Relaxed crystal structures

RuAs3O7 (Cmcm), relaxed in r2SCAN+rVV10:
{"group": "Cmcm", "cell": {"a": 6.534, "b": 11.838, "c": 7.115}, "sites": [["Ru", "4a", 0, 0, 0], ["As", "4b", 0, 0.5, 0], ["As", "8g", 0.2387, 0.2025, 0.25], ["O", "4c", 0, 0.4609, 0.25], ["O", "4c", 0, 0.7364, 0.25], ["O", "4c", 0, 0.9664, 0.25], ["O", "16h", 0.2461, 0.1061, 0.0504]]}

FeSb3O7 (C2221), relaxed in r2SCAN+rVV10:
{"group": "C222_1", "cell": {"a": 7.454, "b": 10.163, "c": 7.287}, "sites": [["Sb", "4a", 0.0658, 0, 0], ["Sb", "8c", 0.2299, 0.2675, 0.7726], ["Fe", "4a", 0.5207, 0, 0], ["O", "4b", 0, 0.1561, 0.25], ["O", "4b", 0, 0.5812, 0.25], ["O", "4b", 0, 0.8374, 0.25], ["O", "8c", 0.1888, 0.3501, 0.0365], ["O", "8c", 0.2091, 0.3913, 0.4245]]}

Bi3FeO7 (C2221), relaxed in r2SCAN+rVV10:
{"group": "C222_1", "cell": {"a": 7.677, "b": 10.517, "c": 7.351}, "sites": [["Bi", "4a", 0.0489, 0, 0], ["Bi", "8c", 0.2327, 0.2688, 0.7621], ["Fe", "4a", 0.5022, 0, 0], ["O", "4b", 0, 0.1357, 0.25], ["O", "4b", 0, 0.5543, 0.25], ["O", "4b", 0, 0.859, 0.25], ["O", "8c", 0.1607, 0.375, 0.0387], ["O", "8c", 0.1916, 0.3829, 0.4683]]}

RuSb3O7 (C2), relaxed in r2SCAN+rVV10:
{"group": "C2", "cell": {"a": 7.372, "b": 10.714, "c": 7.428, "beta": 95.17}, "sites": [["Ru", "4c", 0.0001, 0, 0.2614], ["Sb", "4c", 0.0505, 0.5071, 0.2458], ["Sb", "4c", 0.2259, 0.7784, 0.0516], ["Sb", "4c", 0.2342, 0.2384, 0.4704], ["O", "2a", 0, 0.4365, 0], ["O", "2a", 0, 0.6753, 0], ["O", "2a", 0, 0.9193, 0], ["O", "2b", 0, 0.0646, 0.5], ["O", "2b", 0, 0.3292, 0.5], ["O", "2b", 0, 0.6875, 0.5], ["O", "4c", 0.1734, 0.1258, 0.2321], ["O", "4c", 0.1772, 0.8548, 0.3022], ["O", "4c", 0.2192, 0.1139, 0.7795], ["O", "4c", 0.2266, 0.8794, 0.704]]}

FeSb3O7 (P21), relaxed in r2SCAN+rVV10:
{"group": "P2_1", "cell": {"a": 6.032, "b": 7.321, "c": 6.706, "beta": 106.48}, "sites": [["Sb", "2a", 0.0807, 0, 0.102], ["Sb", "2a", 0.5196, 0.7528, 1.0046], ["Sb", "2a", 0.0515, 0.7414, 0.5308], ["Fe", "2a", 0.5274, 1.01, 0.5316], ["O", "2a", 0.9477, 0.7961, 0.233], ["O", "2a", 0.3791, 0.7647, 0.5395], ["O", "2a", 0.176, 0.7237, 0.842], ["O", "2a", 0.5181, 0.0495, 0.807], ["O", "2a", 0.5696, 0.4285, 0.8029], ["O", "2a", 0.1225, 0.4777, 0.4449], ["O", "2a", 0.2033, 0.1119, 0.3946]]}
